Relaxed structures: F-43m GaP(110) on I4/mmm RbAgO(110)

6 cells of GaP(110) on 3 of RbAgO(110), with [1-10] along [1-1-1]; the film is strained by +2.0% and −4.9% in the plane and +1.1% along its normal. The learned potential PET-MAD placed the film on the substrate, for up to three pairs of terminations. DFT then relaxed up to 6 Å on each side of the interface, with the rest of the substrate held and the rest of the film rigid, and the same atoms of each slab alone.

The interface (36 Ag, 60 Ga, 36 O, 60 P and 36 Rb atoms), relaxed in r2SCAN+rVV10:
228
Lattice="-2.8728 7.0481 0 -14.3641 -7.0481 0 0 0 53.76" pbc="T T F"
Rb -14.361 -4.753 7.164
Rb -11.485 -2.295 7.165
Rb -5.739 -2.295 7.165
Rb -11.488 2.295 7.164
Rb -5.743 2.295 7.164
Rb -2.866 4.753 7.165
O -11.49 -4.995 7.497
O -14.357 -2.053 7.493
O -8.611 -2.053 7.493
Ag -14.361 0 7.471
Ag -8.615 0 7.471
Ag -2.87 0 7.471
O -8.617 2.053 7.497
O -2.871 2.053 7.497
O -5.738 4.995 7.493
Ag -11.49 -4.977 9.541
Ag -14.359 -2.065 9.539
Ag -8.613 -2.065 9.539
Ag -8.617 2.071 9.541
Ag -2.871 2.071 9.541
Ag -5.741 4.983 9.539
O -11.491 -5.002 11.587
O -14.364 -2.046 11.587
O -8.619 -2.046 11.587
Ag -14.364 0 11.597
Ag -8.619 0 11.597
Ag -2.873 0 11.597
O -8.619 2.046 11.587
O -2.873 2.046 11.587
O -5.746 5.002 11.587
Rb -14.364 -4.84 11.75
Rb -11.491 -2.209 11.75
Rb -5.746 -2.209 11.75
Rb -11.491 2.209 11.75
Rb -5.746 2.209 11.75
Rb -2.873 4.84 11.75
Rb -11.491 -4.84 14.381
Rb -14.364 -2.209 14.381
Rb -8.619 -2.209 14.381
Rb -8.619 2.209 14.381
Rb -2.873 2.209 14.381
Rb -5.746 4.84 14.381
O -14.364 -5.002 14.544
O -11.491 -2.046 14.544
O -5.746 -2.046 14.544
Ag -11.491 0 14.534
Ag -5.746 0 14.534
Ag 0 0 14.534
O -11.491 2.046 14.544
O -5.746 2.046 14.544
O -2.873 5.002 14.544
Ag -14.364 -4.993 16.59
Ag -11.491 -2.055 16.59
Ag -5.746 -2.055 16.59
Ag -11.491 2.055 16.59
Ag -5.746 2.055 16.59
Ag -2.873 4.993 16.59
O -14.364 -5.002 18.635
O -11.491 -2.046 18.635
O -5.746 -2.046 18.635
Ag -11.491 0 18.645
Ag -5.746 0 18.645
Ag 0 0 18.645
O -11.491 2.046 18.635
O -5.746 2.046 18.635
O -2.873 5.002 18.635
Rb -11.491 -4.84 18.798
Rb -14.364 -2.209 18.798
Rb -8.619 -2.209 18.798
Rb -8.619 2.209 18.798
Rb -2.873 2.209 18.798
Rb -5.746 4.84 18.798
Rb -14.364 -4.84 21.429
Rb -11.491 -2.209 21.429
Rb -5.746 -2.209 21.429
Rb -11.491 2.209 21.429
Rb -5.746 2.209 21.429
Rb -2.873 4.84 21.429
O -8.624 -2.057 21.574
O -14.36 -2.025 21.64
Ag -14.368 0.018 21.622
Ag -8.624 -0.014 21.572
Ag -2.87 0.004 21.552
O -8.627 2.032 21.606
O -2.865 2.05 21.59
O -5.744 5.009 21.554
O -11.502 -4.99 21.681
Ag -8.565 -2.081 23.627
Ag -2.862 2.012 23.641
Ag -5.694 5.012 23.604
Ag -11.513 -5.043 23.736
Ag -14.266 -1.95 23.692
Ag -8.645 1.971 23.658
Rb -5.755 2.166 25.519
O -5.652 4.964 25.635
O -8.49 -2.166 25.661
O -14.173 -1.986 25.728
Ag -2.847 -0.032 25.743
O -8.617 1.92 25.705
O -2.886 2.015 25.686
Rb -11.46 2.105 25.703
O -11.516 -5.024 25.788
Rb -14.419 -4.713 25.756
Ag -8.52 -0.123 25.77
Rb -5.67 -2.434 26.002
Ag -14.268 0.016 25.969
Rb -2.856 4.722 26.026
Rb -11.326 -2.36 26.204
P -8.741 -3.503 28.647
P -14.973 -2.46 28.629
P -3.954 -1.149 28.643
P -10.208 0.018 28.617
P -13.588 -5.972 28.68
P -5.392 2.36 28.708
Ga -14.532 -0.174 28.845
Ga -8.39 -1.268 29.118
Ga -3.563 1.066 29.174
Ga -9.831 2.219 29.206
Ga -13.219 -3.771 29.256
Ga -5.081 4.577 29.255
Ga -9.738 -4.153 30.708
Ga -15.931 -2.944 30.732
Ga -4.952 -1.742 30.722
Ga -11.209 -0.578 30.699
P -13.197 0.593 30.678
Ga -14.524 -6.488 30.763
P -11.699 -2.915 30.779
P -6.935 -0.546 30.782
Ga -6.4 1.757 30.751
P -2.116 1.796 30.819
P -8.357 2.987 30.807
P -3.55 5.307 30.82
P -13.386 -5.854 32.728
Ga -12.867 -3.546 32.743
P -8.623 -3.517 32.707
P -14.826 -2.322 32.724
Ga -8.099 -1.204 32.738
P -3.827 -1.157 32.721
Ga -14.292 -0.015 32.7
P -10.066 0.012 32.7
Ga -3.3 1.147 32.749
P -5.261 2.364 32.727
Ga -9.531 2.321 32.75
Ga -4.737 4.668 32.755
Ga -14.546 -6.478 34.673
Ga -9.757 -4.129 34.673
Ga -15.982 -2.954 34.673
P -11.711 -2.916 34.673
Ga -4.969 -1.779 34.673
Ga -11.194 -0.605 34.673
P -6.923 -0.566 34.673
P -13.147 0.609 34.673
Ga -6.406 1.745 34.673
P -2.135 1.783 34.673
P -8.359 2.958 34.673
P -3.571 5.307 34.673
P -13.387 -5.852 36.616
Ga -12.87 -3.541 36.616
P -8.598 -3.503 36.616
P -14.823 -2.328 36.616
Ga -8.082 -1.192 36.616
P -3.81 -1.153 36.616
Ga -14.306 -0.017 36.616
P -10.035 0.021 36.616
Ga -3.294 1.157 36.616
Ga -9.518 2.332 36.616
P -5.247 2.371 36.616
Ga -4.73 4.681 36.616
Ga -14.546 -6.478 38.559
Ga -9.757 -4.129 38.559
Ga -15.982 -2.954 38.559
P -11.711 -2.916 38.559
Ga -4.969 -1.779 38.559
Ga -11.194 -0.605 38.559
P -6.923 -0.566 38.559
P -13.147 0.609 38.559
Ga -6.406 1.745 38.559
P -2.135 1.783 38.559
P -8.359 2.958 38.559
P -3.571 5.307 38.559
P -13.387 -5.852 40.501
Ga -12.87 -3.541 40.501
P -8.598 -3.503 40.501
P -14.823 -2.328 40.501
Ga -8.082 -1.192 40.501
P -3.81 -1.153 40.501
Ga -14.306 -0.017 40.501
P -10.035 0.021 40.501
Ga -3.294 1.157 40.501
Ga -9.518 2.332 40.501
P -5.247 2.371 40.501
Ga -4.73 4.681 40.501
Ga -14.556 -6.494 42.415
Ga -9.768 -4.145 42.415
Ga -15.992 -2.97 42.415
Ga -4.979 -1.795 42.415
Ga -11.204 -0.621 42.415
Ga -6.416 1.729 42.415
P -11.729 -2.93 42.459
P -6.94 -0.581 42.459
P -13.165 0.594 42.459
P -2.152 1.768 42.459
P -8.377 2.943 42.459
P -3.589 5.293 42.459
P -13.392 -5.856 44.36
P -8.604 -3.507 44.36
P -14.828 -2.332 44.36
P -3.816 -1.157 44.36
P -10.04 0.017 44.36
P -5.252 2.367 44.36
Ga -12.868 -3.54 44.459
Ga -8.08 -1.191 44.459
Ga -14.304 -0.016 44.459
Ga -3.292 1.159 44.459
Ga -9.516 2.333 44.459
Ga -4.728 4.683 44.459
Ga -10.105 -4.302 45.933
Ga -5.317 -1.952 45.933
Ga -11.542 -0.778 45.933
Ga -0.529 0.397 45.933
Ga -6.754 1.572 45.933
Ga -1.966 3.921 45.933
P -11.871 -2.985 46.548
P -7.083 -0.635 46.548
P -13.308 0.539 46.548
P -2.295 1.714 46.548
P -8.52 2.889 46.548
P -3.732 5.238 46.548

The strained slab of F-43m GaP(110) alone (60 Ga and 60 P atoms), relaxed in r2SCAN+rVV10:
120
Lattice="-2.8728 7.0481 0 -14.3641 -7.0481 0 0 0 32" pbc="T T F"
P -13.522 -5.893 7.025
P -8.734 -3.544 7.025
P -14.959 -2.369 7.025
P -3.946 -1.194 7.025
P -10.171 -0.02 7.025
P -5.383 2.33 7.025
Ga -13.193 -3.687 7.648
Ga -8.405 -1.337 7.648
Ga -14.629 -0.163 7.648
Ga -3.617 1.012 7.649
Ga -9.841 2.187 7.648
Ga -5.053 4.536 7.648
Ga -14.509 -6.457 9.113
Ga -9.721 -4.108 9.113
Ga -15.945 -2.933 9.113
Ga -4.933 -1.758 9.113
Ga -11.157 -0.584 9.113
Ga -6.369 1.765 9.113
P -11.686 -2.895 9.215
P -6.898 -0.546 9.216
P -13.122 0.629 9.215
P -2.11 1.804 9.216
P -8.334 2.979 9.216
P -3.546 5.328 9.216
P -13.38 -5.848 11.118
P -8.592 -3.499 11.118
P -14.816 -2.324 11.118
P -3.804 -1.149 11.118
P -10.028 0.025 11.118
P -5.24 2.375 11.118
Ga -12.851 -3.54 11.164
Ga -8.063 -1.191 11.164
Ga -14.287 -0.016 11.164
Ga -3.275 1.159 11.164
Ga -9.499 2.333 11.164
Ga -4.711 4.683 11.164
Ga -14.518 -6.461 13.086
Ga -9.73 -4.112 13.086
Ga -15.955 -2.937 13.086
P -11.683 -2.898 13.086
Ga -4.942 -1.762 13.086
Ga -11.167 -0.587 13.086
P -6.895 -0.549 13.086
P -13.12 0.626 13.086
Ga -6.379 1.762 13.086
P -2.107 1.8 13.086
P -8.332 2.975 13.086
P -3.544 5.324 13.086
P -13.359 -5.835 15.028
Ga -12.842 -3.524 15.029
P -8.571 -3.486 15.028
P -14.796 -2.311 15.028
Ga -8.054 -1.175 15.029
P -3.783 -1.136 15.028
Ga -14.279 0 15.029
P -10.008 0.038 15.028
Ga -3.266 1.175 15.029
Ga -9.491 2.349 15.029
P -5.22 2.388 15.028
Ga -4.703 4.699 15.029
Ga -14.518 -6.461 16.971
Ga -9.73 -4.112 16.971
Ga -15.955 -2.937 16.971
P -11.683 -2.898 16.971
Ga -4.942 -1.762 16.971
Ga -11.167 -0.587 16.971
P -6.895 -0.549 16.971
P -13.12 0.626 16.971
Ga -6.379 1.762 16.971
P -2.107 1.8 16.971
P -8.332 2.975 16.971
P -3.544 5.324 16.971
P -13.359 -5.835 18.914
Ga -12.842 -3.524 18.914
P -8.571 -3.486 18.914
P -14.796 -2.311 18.914
Ga -8.054 -1.175 18.914
P -3.783 -1.136 18.914
Ga -14.279 0 18.914
P -10.008 0.038 18.914
Ga -3.266 1.175 18.914
Ga -9.491 2.349 18.914
P -5.22 2.388 18.914
Ga -4.703 4.699 18.914
Ga -14.528 -6.477 20.827
Ga -9.74 -4.127 20.827
Ga -15.965 -2.953 20.827
Ga -4.952 -1.778 20.827
Ga -11.177 -0.603 20.827
Ga -6.389 1.746 20.827
P -11.701 -2.913 20.871
P -6.913 -0.564 20.871
P -13.138 0.611 20.871
P -2.125 1.786 20.871
P -8.35 2.96 20.871
P -3.562 5.31 20.871
P -13.365 -5.839 22.772
P -8.576 -3.49 22.772
P -14.801 -2.315 22.772
P -3.788 -1.14 22.772
P -10.013 0.035 22.772
P -5.225 2.384 22.772
Ga -12.84 -3.523 22.872
Ga -8.052 -1.174 22.872
Ga -14.277 0.001 22.872
Ga -3.264 1.176 22.872
Ga -9.489 2.35 22.872
Ga -4.701 4.7 22.872
Ga -10.078 -4.285 24.345
Ga -5.29 -1.935 24.345
Ga -11.514 -0.76 24.345
Ga -0.502 0.414 24.345
Ga -6.726 1.589 24.345
Ga -1.938 3.938 24.345
P -11.844 -2.968 24.96
P -7.056 -0.618 24.96
P -13.28 0.557 24.96
P -2.268 1.731 24.96
P -8.492 2.906 24.96
P -3.704 5.255 24.96
